Relaxed structures from a DFT study of these cases:
- a Ge dangling bond (backed by three Ge) with N in place of the Ge near the interface of Al2O3 on Ge(001)
- a Ge dangling bond (backed by three Ge) near the interface of Al2O3 on Ge(001)

They can include metastable forms and reference structures, such as a clean host or a free molecule. Learned potentials proposed many of the starting structures, and made any amorphous part.

A periodic cell (Al52Ge95H3NO90, charge -1, net moment 1 μB), relaxed in HSE06:
241
Lattice="11.3521 0 0 0 11.3521 0 0.9681 0.4424 29.8057" pbc="T T T"
O 8.534 8.76 0.079
Ge 2.061 1.97 0.544
Ge 4.387 4.247 0.49
Ge 5.017 10.578 0.469
Ge 7.471 1.443 0.687
Ge 10.61 4.903 0.774
Ge 1.085 6.573 0.82
Ge 7.473 7.472 0.827
Ge 9.879 9.727 0.868
Ge 3.358 0.343 1.924
Ge 5.98 2.964 1.928
Ge 0.324 3.064 1.958
Ge 3.087 5.772 1.97
Ge 5.86 8.824 2.014
Ge 8.855 5.891 2.121
Ge 0.249 8.508 2.082
Ge 8.793 0.102 2.188
Ge 1.764 10.154 3.245
Ge 10.3 1.586 3.41
Ge 7.346 4.443 3.385
Ge 4.483 7.285 3.357
Ge 4.652 1.629 3.525
Ge 1.779 4.349 3.496
Ge 10.202 7.27 3.641
Ge 7.362 10.048 3.565
Ge 0.379 0.17 4.804
Ge 8.814 3.012 4.796
Ge 5.95 5.889 4.806
Ge 3.099 8.72 4.785
Ge 6.008 0.177 4.941
Ge 3.187 2.988 4.935
Ge 0.334 5.793 4.899
Ge 8.796 8.695 5.001
Ge 1.754 1.56 6.312
Ge 7.444 1.62 6.315
Ge 10.229 4.399 6.275
Ge 4.583 4.47 6.294
Ge 7.361 7.247 6.327
Ge 1.719 7.29 6.274
Ge 4.537 10.094 6.268
Ge 10.278 10.151 6.291
Ge 3.166 0.149 7.727
Ge 8.873 0.208 7.731
Ge 0.303 2.997 7.695
Ge 6.002 3.051 7.72
Ge 8.822 5.829 7.699
Ge 3.155 5.879 7.702
Ge 0.299 8.694 7.71
Ge 5.955 8.701 7.713
Ge 4.587 1.596 9.136
Ge 1.725 4.437 9.114
Ge 4.556 7.287 9.14
Ge 10.224 7.261 9.137
Ge 1.726 10.103 9.128
Ge 7.408 10.127 9.117
Ge 10.283 1.612 9.172
Ge 7.426 4.455 9.157
Ge 3.109 2.979 10.541
Ge 6.015 5.914 10.546
Ge 3.119 8.684 10.54
Ge 8.798 8.69 10.549
Ge 0.379 0.2 10.564
Ge 6.033 0.21 10.573
Ge 8.84 3.028 10.556
Ge 11.669 5.852 10.561
Ge 4.574 4.436 11.85
Ge 4.535 10.122 11.907
Ge 10.251 10.146 11.893
Ge 7.469 1.632 12.024
Ge 10.279 4.401 11.989
Ge 1.708 7.302 12.003
Ge 1.763 1.57 12.106
Ge 7.367 7.34 12.059
Ge 5.973 3.102 13.329
Ge 3.182 5.806 13.283
Ge 8.98 0.221 13.399
Ge 8.844 5.841 13.351
Ge 11.637 8.811 13.367
Ge 11.56 2.902 13.509
Ge 5.903 8.849 13.45
Ge 3.285 11.491 13.501
Ge 1.848 4.303 14.685
Ge 10.139 7.419 14.707
Ge 7.52 4.326 14.796
Ge 4.492 7.248 14.766
Ge 7.271 10.523 14.789
Ge 5.005 1.433 14.885
Ge 1.696 10.178 14.915
Ge 10.108 1.611 15.181
N 6.633 0.786 15.595
Ge 11.748 5.928 15.801
Ge 6.281 6.062 15.967
Ge 8.437 8.741 16.048
Ge 3.206 2.687 16.129
Ge 2.768 8.353 16.164
Ge 7.774 2.279 16.294
Ge 0.586 0.407 16.574
O 7.402 7.323 16.654
O 1.491 7.066 16.828
H 11.019 5.254 16.987
O 1.801 1.855 17.095
O 6.345 3.029 17.305
O 9.113 9.492 17.438
O 3.556 9.129 17.48
O 3.588 3.512 17.659
O 5.827 5.793 17.702
O 8.624 2.121 17.992
O 11.726 10.939 18.08
O 6.468 9.169 18.22
Al 5.242 4.174 18.363
Al 1.824 3.097 18.539
Al 6.593 7.345 18.508
Al 0.957 6.712 18.564
Al 4.77 9.169 18.675
O 1.651 5.037 18.78
Al 7.003 2.281 18.917
O 11.379 2.997 18.935
Al 8.348 9.338 19.016
O 5.761 1.13 19.123
O 1.236 8.26 19.212
O 10.721 6.157 19.316
O 8.12 7.542 19.387
Al 11.683 9.727 19.376
Al 9.815 2.148 19.47
O 5.042 7.649 19.536
O 6.55 3.829 19.683
O 4.352 4.755 19.793
O 10.055 9.117 19.86
Al 11.175 4.518 19.984
O 4.432 10.336 19.95
O 7.704 10.595 20.085
O 2.47 2.971 20.201
Al 6.016 11.215 20.194
O 8.063 1.824 20.322
Al 2.688 4.879 20.291
Al 9.771 7.386 20.317
O 10.241 0.661 20.538
O 9.719 3.684 20.601
O 1.338 10.652 20.696
Al 5.598 4.385 21.09
O 2.931 6.521 21.058
Al 3.073 10.428 21.09
O 1.031 4.912 21.243
Al 4.497 7.448 21.218
Al 8.531 11.634 21.34
Al 8.368 3.078 21.547
Al 11.599 0.408 21.631
O 5.64 6.09 21.659
O 11.145 7.321 21.712
Al 2.702 2.354 21.85
O 8.756 6.94 21.812
Al 1.37 6.551 21.895
O 3.42 0.615 22.009
O 4.544 3.268 22.033
O 3.489 8.935 22.002
O 6.233 11.478 21.977
O 6.226 8.477 22.105
O 0.949 1.861 22.307
O 7.24 4.18 22.296
Al 7.05 6.946 22.261
O 8.8 1.654 22.543
O 8.479 10.318 22.68
Al 4.882 0.56 23.042
Al 10.02 7.072 23.045
Al 6.74 9.841 23.09
O 11.257 10.863 23.144
O 2.563 3.213 23.476
O 1.699 6.642 23.556
Al 4.285 3.426 23.779
Al 3.841 9.023 23.751
O 7.366 6.408 23.936
O 5.09 10.342 23.857
Al 0.884 2.664 24.027
Al 9.746 10.223 23.954
Al 7.094 4.551 24.062
O 10.367 5.762 24.227
O 9.994 8.43 24.164
O 4.817 1.796 24.287
Al 8.859 1.812 24.253
O 10.288 2.868 24.402
O 4.413 7.563 24.404
O 7.364 2.733 24.533
O 5.288 4.737 24.505
Al 1.035 10.885 24.544
O 2.575 9.991 24.629
Al 12.113 5.898 24.712
O 7.117 9.086 24.825
O 1.305 1.208 25.033
O 9.026 11.548 24.972
O 0.86 4.211 25.166
Al 9.922 4.367 25.368
Al 4.891 6.3 25.437
Al 7.621 7.435 25.357
O 8.144 4.677 25.636
O 11.21 10.041 25.574
Al 10.703 8.234 25.924
Al 5.167 1.443 26.03
O 12.013 6.968 26.12
O 6.571 11.705 26.149
Al 7.298 3.204 26.286
Al 6.405 9.952 26.252
O 3.705 0.57 26.444
O 9.026 7.618 26.394
Al 3.232 10.132 26.352
O 6.332 6.848 26.466
Al 2.102 1.425 26.729
O 2.742 3.082 26.673
O 3.756 5.854 26.722
Al 8.389 11.651 26.699
O 5.665 2.94 26.793
O 8.508 2.118 26.874
Al 0.89 3.819 26.943
O 4.863 9.594 26.943
O 10.432 4.031 27.026
O 2.743 8.496 26.96
O 1.682 10.965 27.215
Al 2.131 6.825 27.264
O 7.902 9.946 27.303
Al 11.254 10.55 27.425
O 11.917 2.145 27.465
Al 3.419 4.344 27.629
O 10.691 8.886 27.638
O 9.97 11.718 27.559
Al 10.122 2.251 27.745
O 1.74 5.082 27.851
Al 8.964 8.652 27.923
Al 6.388 6.818 28.277
Al 3.87 8.609 28.421
O 6.243 5.195 28.897
O 7.992 7.47 28.907
H 5.541 10.511 28.93
O 2.573 1.364 29.034
O 2.542 7.311 28.97
O 5.238 7.788 29.049
Al 2.124 11.043 28.985
H 11.001 5.051 29.207
O 11.762 10.772 29.284
O 9.58 2.585 29.4
O 3.943 3.783 29.374
O 3.283 9.919 29.433
O 7.299 0.759 29.712

A periodic cell (Al52Ge95H3NO90, charge +2), relaxed in HSE06:
241
Lattice="11.3521 0 0 0 11.3521 0 0.9681 0.4424 29.8057" pbc="T T T"
O 8.512 8.758 0.097
Ge 4.985 10.578 0.429
Ge 2.037 1.952 0.522
Ge 4.372 4.234 0.491
Ge 7.451 1.439 0.659
Ge 10.569 4.895 0.729
Ge 1.054 6.553 0.816
Ge 7.447 7.466 0.831
Ge 9.859 9.72 0.875
Ge 3.328 0.33 1.902
Ge 5.956 2.95 1.914
Ge 0.279 3.055 1.914
Ge 3.055 5.755 1.96
Ge 5.811 8.819 1.979
Ge 8.826 5.875 2.102
Ge 0.22 8.489 2.076
Ge 8.752 0.095 2.174
Ge 1.725 10.15 3.215
Ge 4.437 7.285 3.326
Ge 10.253 1.589 3.377
Ge 7.306 4.436 3.361
Ge 4.609 1.626 3.498
Ge 1.728 4.335 3.465
Ge 7.304 10.045 3.533
Ge 10.157 7.259 3.621
Ge 0.33 0.169 4.767
Ge 8.768 3.012 4.772
Ge 5.903 5.89 4.77
Ge 3.051 8.719 4.755
Ge 5.953 0.174 4.917
Ge 3.134 2.979 4.902
Ge 0.283 5.779 4.872
Ge 8.738 8.69 4.962
Ge 10.167 4.404 6.247
Ge 4.528 4.47 6.245
Ge 1.665 7.287 6.231
Ge 4.476 10.096 6.234
Ge 10.215 10.151 6.242
Ge 1.694 1.561 6.273
Ge 7.389 1.617 6.278
Ge 7.303 7.247 6.288
Ge 3.096 0.15 7.69
Ge 8.803 0.195 7.693
Ge 11.589 2.995 7.651
Ge 5.949 3.058 7.673
Ge 8.762 5.842 7.667
Ge 3.097 5.879 7.652
Ge 5.892 8.702 7.667
Ge 11.587 8.697 7.66
Ge 1.651 4.446 9.048
Ge 4.53 1.596 9.072
Ge 10.203 1.616 9.114
Ge 7.36 4.468 9.111
Ge 4.489 7.296 9.081
Ge 10.162 7.28 9.098
Ge 1.65 10.103 9.08
Ge 7.335 10.115 9.079
Ge 5.949 0.202 10.523
Ge 11.628 0.2 10.518
Ge 3.057 3.004 10.456
Ge 8.768 3.03 10.508
Ge 5.946 5.936 10.494
Ge 11.609 5.871 10.505
Ge 3.036 8.677 10.485
Ge 8.731 8.702 10.533
Ge 4.464 4.495 11.767
Ge 4.46 10.094 11.844
Ge 10.223 4.406 11.911
Ge 10.178 10.164 11.894
Ge 1.715 1.562 11.972
Ge 7.365 1.649 11.955
Ge 1.635 7.315 11.961
Ge 7.307 7.322 12.026
Ge 5.826 3.124 13.209
Ge 3.113 5.843 13.261
Ge 8.806 5.818 13.325
Ge 8.834 0.248 13.402
Ge 11.592 2.968 13.398
Ge 5.821 8.828 13.407
Ge 11.533 8.785 13.355
Ge 3.107 11.432 13.396
Ge 4.709 1.461 14.665
Ge 7.4 4.276 14.682
Ge 1.783 4.365 14.682
Ge 4.455 7.239 14.748
Ge 10.049 7.416 14.726
Ge 7.118 10.506 14.759
Ge 1.594 10.144 14.893
Ge 10.281 1.565 14.974
N 6.272 0.74 15.416
Ge 11.693 5.966 15.848
Ge 6.265 6.046 16.008
Ge 3.112 2.763 16.132
Ge 8.37 8.782 16.077
Ge 7.174 2.228 16.166
Ge 2.76 8.361 16.212
Ge 0.601 0.463 16.666
O 7.388 7.319 16.65
O 1.492 7.072 16.847
H 11.008 5.271 17.045
O 1.737 1.902 17.117
O 5.98 3.077 17.168
O 9.156 9.501 17.418
O 8.265 1.889 17.455
O 3.619 9.16 17.46
O 3.479 3.571 17.668
O 5.828 5.811 17.726
O 6.539 9.203 18.215
O 11.714 11.043 18.17
Al 5.204 4.188 18.379
Al 1.885 3.181 18.624
Al 0.997 6.748 18.619
Al 6.633 7.367 18.551
Al 4.834 9.208 18.675
Al 7.158 2.293 18.847
O 1.688 5.097 18.887
Al 8.406 9.374 19.015
O 11.464 3.061 19.077
O 5.911 1.21 19.242
O 1.292 8.323 19.168
O 10.771 6.189 19.382
O 8.178 7.582 19.392
Al 11.741 9.765 19.434
O 5.099 7.695 19.543
O 6.607 3.835 19.588
O 4.397 4.764 19.821
O 10.106 9.16 19.872
O 4.517 10.384 19.938
O 8.475 2.058 20.035
Al 10.247 2.177 19.991
Al 11.304 4.628 20.144
O 7.807 10.664 20.096
O 2.533 3.013 20.259
Al 6.097 11.243 20.255
Al 2.77 4.939 20.398
Al 9.829 7.434 20.358
O 1.453 10.618 20.73
O 10.401 0.567 20.755
O 10.024 3.714 21
Al 5.687 4.377 21.078
O 3.039 6.594 21.113
Al 3.191 10.437 21.119
Al 4.624 7.499 21.267
O 1.174 4.991 21.365
Al 8.687 11.48 21.428
Al 8.44 3.115 21.518
O 5.747 6.094 21.607
O 11.235 7.374 21.735
O 8.84 6.949 21.82
Al 11.796 11.65 21.788
Al 2.806 2.363 21.888
O 3.513 0.618 22.029
O 4.614 3.284 22.045
Al 1.487 6.651 21.979
O 3.587 8.966 22.034
O 6.296 11.417 22.031
O 6.288 8.465 22.099
O 7.283 4.18 22.246
O 1.047 1.832 22.329
Al 7.134 6.938 22.264
O 8.678 1.614 22.455
O 8.577 10.227 22.729
Al 4.95 0.525 23.102
Al 10.102 7.062 23.067
Al 6.793 9.798 23.145
O 11.359 10.788 23.24
O 2.634 3.207 23.505
O 1.759 6.719 23.645
Al 4.358 3.414 23.805
Al 3.882 9.007 23.802
O 7.434 6.393 23.926
O 5.147 10.31 23.915
Al 7.147 4.547 24.046
Al 0.953 2.644 24.054
Al 9.83 10.17 24.056
Al 8.868 1.788 24.194
O 10.433 5.729 24.21
O 10.052 8.38 24.218
O 4.86 1.777 24.316
O 10.312 2.826 24.335
O 4.484 7.533 24.385
O 7.398 2.732 24.496
O 5.351 4.733 24.503
Al 0.811 5.882 24.738
O 2.627 9.968 24.682
Al 1.091 10.856 24.669
O 7.171 9.048 24.844
O 9.052 11.546 24.952
O 1.348 1.197 25.078
O 0.888 4.182 25.168
Al 9.973 4.323 25.334
Al 4.927 6.28 25.447
Al 7.669 7.391 25.379
O 8.197 4.661 25.608
O 11.197 10.019 25.623
Al 10.731 8.182 25.984
Al 5.196 1.425 26.065
O 6.601 11.684 26.149
O 12.037 6.928 26.163
Al 7.334 3.197 26.264
Al 6.443 9.929 26.263
O 9.055 7.582 26.434
Al 3.285 10.111 26.399
O 3.739 0.547 26.494
O 6.363 6.818 26.476
O 2.77 3.064 26.688
O 3.779 5.835 26.723
Al 8.413 11.648 26.694
Al 2.137 1.411 26.795
O 5.704 2.935 26.786
O 8.532 2.108 26.862
Al 0.918 3.797 26.957
O 10.46 3.999 27.003
O 2.787 8.471 26.982
O 4.912 9.565 26.975
O 1.692 10.93 27.227
Al 2.161 6.802 27.281
O 7.94 9.934 27.304
O 11.942 2.132 27.505
Al 11.256 10.53 27.468
Al 3.445 4.329 27.634
O 9.984 11.71 27.571
Al 10.139 2.242 27.745
O 10.715 8.857 27.688
O 1.768 5.058 27.871
Al 8.978 8.634 27.945
Al 6.397 6.794 28.287
Al 3.891 8.577 28.456
O 6.229 5.171 28.9
O 7.994 7.451 28.919
H 5.518 10.527 28.881
O 2.598 1.329 29.008
O 2.555 7.291 28.986
Al 2.133 11.006 28.999
O 5.257 7.758 29.088
H 10.954 5.062 29.161
O 11.768 10.768 29.311
O 9.574 2.588 29.397
O 3.942 3.754 29.386
O 3.296 9.891 29.461
O 7.271 0.761 29.697

A periodic cell (Al52Ge95H3NO90, charge -2), relaxed in HSE06:
241
Lattice="11.3521 0 0 0 11.3521 0 0.9681 0.4424 29.8057" pbc="T T T"
O 8.537 8.764 0.068
Ge 2.079 1.977 0.525
Ge 4.397 4.251 0.48
Ge 5.033 10.582 0.469
Ge 7.476 1.446 0.688
Ge 10.621 4.903 0.773
Ge 1.095 6.574 0.819
Ge 7.478 7.473 0.826
Ge 9.883 9.728 0.867
Ge 3.361 0.343 1.909
Ge 5.983 2.966 1.926
Ge 0.334 3.055 1.941
Ge 3.098 5.772 1.967
Ge 5.868 8.825 2.012
Ge 8.861 5.889 2.113
Ge 0.255 8.509 2.081
Ge 8.799 0.104 2.188
Ge 1.772 10.157 3.243
Ge 10.311 1.587 3.405
Ge 7.352 4.446 3.379
Ge 4.491 7.287 3.356
Ge 4.651 1.627 3.518
Ge 1.785 4.343 3.486
Ge 10.206 7.269 3.637
Ge 7.369 10.046 3.563
Ge 0.385 0.169 4.801
Ge 8.817 3.01 4.782
Ge 5.955 5.888 4.804
Ge 3.1 8.716 4.778
Ge 6.011 0.176 4.932
Ge 3.191 2.987 4.932
Ge 0.339 5.79 4.89
Ge 8.802 8.694 5.001
Ge 1.757 1.561 6.314
Ge 7.449 1.622 6.301
Ge 10.23 4.398 6.268
Ge 4.587 4.47 6.292
Ge 7.363 7.247 6.329
Ge 1.724 7.288 6.267
Ge 4.539 10.093 6.262
Ge 10.284 10.153 6.29
Ge 3.17 0.147 7.728
Ge 8.871 0.21 7.722
Ge 0.3 2.996 7.696
Ge 6.007 3.047 7.711
Ge 8.824 5.826 7.7
Ge 3.155 5.876 7.696
Ge 0.303 8.69 7.704
Ge 5.955 8.702 7.713
Ge 4.596 1.598 9.134
Ge 1.728 4.438 9.113
Ge 4.553 7.283 9.139
Ge 10.226 7.265 9.136
Ge 1.724 10.1 9.127
Ge 7.411 10.133 9.116
Ge 10.274 1.61 9.172
Ge 7.421 4.449 9.156
Ge 3.111 2.975 10.531
Ge 6.011 5.909 10.542
Ge 3.117 8.682 10.541
Ge 8.797 8.693 10.543
Ge 0.373 0.2 10.558
Ge 6.032 0.209 10.577
Ge 8.833 3.025 10.562
Ge 11.665 5.848 10.559
Ge 4.574 4.427 11.853
Ge 4.531 10.122 11.913
Ge 10.242 10.155 11.896
Ge 7.461 1.63 12.038
Ge 10.274 4.402 11.993
Ge 1.703 7.299 12.005
Ge 7.363 7.344 12.05
Ge 1.763 1.573 12.094
Ge 3.175 5.797 13.283
Ge 8.827 5.842 13.341
Ge 8.975 0.224 13.421
Ge 5.96 3.092 13.352
Ge 5.902 8.837 13.445
Ge 11.627 8.809 13.365
Ge 11.558 2.89 13.496
Ge 3.264 11.494 13.492
Ge 1.837 4.294 14.684
Ge 10.123 7.415 14.7
Ge 7.536 4.315 14.806
Ge 4.49 7.24 14.762
Ge 7.249 10.513 14.795
Ge 4.984 1.404 14.901
Ge 1.686 10.176 14.915
Ge 10.102 1.647 15.202
N 6.611 0.763 15.615
Ge 11.727 5.916 15.787
Ge 6.28 6.051 15.962
Ge 8.427 8.735 16.037
Ge 3.191 2.676 16.125
Ge 2.759 8.342 16.155
Ge 7.759 2.258 16.308
Ge 0.57 0.402 16.578
O 7.388 7.321 16.665
O 1.471 7.058 16.824
H 11.007 5.255 16.988
O 1.795 1.846 17.11
O 6.333 3.024 17.33
O 9.105 9.476 17.436
O 3.543 9.107 17.487
O 3.575 3.511 17.659
O 5.817 5.789 17.703
O 8.625 2.126 18.026
O 11.728 10.927 18.089
O 6.463 9.172 18.234
Al 5.235 4.17 18.361
Al 1.824 3.091 18.537
Al 6.59 7.34 18.498
Al 0.939 6.704 18.55
Al 4.762 9.162 18.673
O 1.638 5.034 18.791
Al 7 2.287 18.933
O 11.379 2.992 18.948
Al 8.339 9.335 19.012
O 5.755 1.138 19.149
O 1.225 8.242 19.226
O 10.709 6.15 19.322
O 8.11 7.538 19.393
Al 11.68 9.715 19.375
Al 9.81 2.15 19.475
O 5.038 7.644 19.538
O 6.553 3.838 19.696
O 4.346 4.752 19.798
O 10.049 9.113 19.862
Al 11.175 4.515 19.986
O 4.429 10.331 19.951
O 7.706 10.593 20.09
O 2.467 2.97 20.206
Al 6.017 11.205 20.194
O 8.05 1.823 20.346
Al 2.681 4.877 20.292
Al 9.762 7.383 20.314
O 10.237 0.663 20.547
O 9.72 3.683 20.613
O 1.336 10.646 20.703
Al 5.594 4.387 21.09
O 2.93 6.517 21.063
Al 3.071 10.426 21.089
Al 4.491 7.443 21.215
O 1.026 4.911 21.253
Al 8.53 11.637 21.344
Al 11.599 0.408 21.631
Al 8.368 3.079 21.557
O 5.635 6.09 21.669
O 11.141 7.324 21.713
O 8.753 6.939 21.816
Al 2.703 2.353 21.851
Al 1.365 6.555 21.891
O 3.42 0.613 22.012
O 4.549 3.265 22.037
O 3.489 8.934 22.003
O 6.232 11.468 21.982
O 6.23 8.479 22.11
O 0.952 1.858 22.313
O 7.246 4.187 22.307
Al 7.048 6.947 22.261
O 8.805 1.656 22.555
O 8.482 10.322 22.685
Al 4.882 0.558 23.043
Al 10.018 7.076 23.044
Al 6.741 9.844 23.09
O 11.259 10.867 23.148
O 2.567 3.212 23.478
O 1.695 6.653 23.553
Al 4.289 3.425 23.78
Al 3.842 9.024 23.751
O 7.365 6.412 23.939
O 5.09 10.342 23.863
Al 0.888 2.666 24.029
Al 9.749 10.228 23.957
Al 7.097 4.556 24.066
O 10.365 5.766 24.228
O 9.994 8.434 24.165
O 4.822 1.796 24.287
Al 8.862 1.815 24.261
O 10.291 2.871 24.408
O 4.414 7.564 24.401
O 7.366 2.736 24.54
O 5.289 4.738 24.507
Al 1.037 10.893 24.547
O 2.576 9.996 24.626
Al 12.113 5.904 24.709
O 7.122 9.092 24.826
O 1.308 1.214 25.04
O 9.03 11.551 24.978
O 0.864 4.217 25.161
Al 9.924 4.372 25.369
Al 4.896 6.305 25.434
Al 7.627 7.442 25.357
O 8.147 4.682 25.639
O 11.212 10.045 25.574
Al 10.705 8.24 25.923
Al 5.173 1.446 26.03
O 12.014 6.974 26.116
O 6.577 11.709 26.151
Al 7.301 3.209 26.291
Al 6.41 9.957 26.252
Al 3.236 10.138 26.349
O 3.71 0.574 26.441
O 9.03 7.625 26.396
O 6.336 6.852 26.462
Al 2.11 1.432 26.743
O 2.746 3.091 26.665
O 3.759 5.861 26.716
Al 8.394 11.656 26.705
O 5.668 2.942 26.792
O 8.514 2.123 26.873
Al 0.894 3.825 26.938
O 4.867 9.597 26.933
O 10.437 4.038 27.024
O 2.747 8.5 26.951
O 1.686 10.969 27.212
Al 2.133 6.832 27.26
O 7.908 9.95 27.302
Al 11.26 10.555 27.427
O 11.921 2.155 27.466
Al 3.422 4.353 27.622
O 10.698 8.89 27.636
O 9.977 11.724 27.559
Al 10.127 2.258 27.748
O 1.743 5.09 27.841
Al 8.971 8.659 27.93
Al 6.397 6.82 28.272
Al 3.872 8.611 28.415
O 6.258 5.196 28.885
O 7.995 7.474 28.901
H 5.559 10.508 28.931
O 2.587 1.372 29.005
O 2.542 7.319 28.964
O 5.24 7.786 29.036
Al 2.131 11.05 28.983
H 11.017 5.066 29.202
O 3.953 3.797 29.349
O 11.769 10.778 29.282
O 9.585 2.592 29.399
O 3.292 9.925 29.42
O 7.313 0.761 29.698
